Cubic CuAlF4 from first principles

The formula and the starting structure were drawn at random, so another structure may well be more stable.

Method
VASP relaxed the cell in r2SCAN, with PBE PAW potentials (F, Al, Cu), a 520 eV cutoff, Gaussian smearing of 0.02 eV. That geometry also served for G0W0@LDA (ABINIT). A copy was also relaxed with PBEsol (Quantum ESPRESSO) and the machine-learned potential SevenNet-l3i5.

Computing times, on virtual CPUs of a shared Intel Xeon server
Method | k-points | One run
r2SCAN (VASP) | 6×6×6 | not given
r2SCAN (GPAW) | 6×6×6 | 41 s on 2 CPUs
PBEsol (Quantum ESPRESSO) | 6×6×6 | not given
mBJ (VASP) | 6×6×6 | not given
B3LYP (PySCF) | 4×4×4 | not given
G0W0@LDA (ABINIT) | 3×3×3 | not given
SevenNet-l3i5 | n/a | under 1 s on 1 CPU
One run is the wall time to compute the 6-atom cell from scratch, at fixed geometry with those k-points, plus any analysis of its bands, orbitals and charges, which differs between methods.

A machine-learned potential finds that this structure, once disturbed, distorts and gains at least 27 meV per atom. The G0W0@LDA gap is rough, as its k-mesh is coarse.

Properties
Property | r2SCAN | G0W0@LDA | PBEsol | SevenNet-l3i5
Band gap (eV) | 0.87 | 4.12 | 0.43 | n/a
Formation energy (eV/atom) | −2.752 | n/a | −2.435 | −2.578
Volume per atom (Å³) | 13.55 | n/a | 13.59 | 14.30
Harmonic-mean electron mass (m_e) | 0.561 | n/a | 0.522 | n/a
Highest TO phonon at Γ (cm⁻¹) | n/a | n/a | 744 | 697

In r2SCAN the gap is indirect; the valence edge is mainly Cu d; the conduction edge is mainly Cu s and F s.

Stability
At 0 K, PBEsol finds it unstable against strain.

Structure
The crystal is cubic (P-43m). Its primitive cell in POSCAR format:
CuAlF4
1.0
4.3316 0 0
0 4.3316 0
0 0 4.3316
F Al Cu
4 1 1
Direct
0.2246 0.7754 0.7754
0.2246 0.2246 0.2246
0.7754 0.7754 0.2246
0.7754 0.2246 0.7754
0 0 0
0.5 0.5 0.5

Al has 4 F at 1.68 Å; Cu has 4 F at 2.07 Å.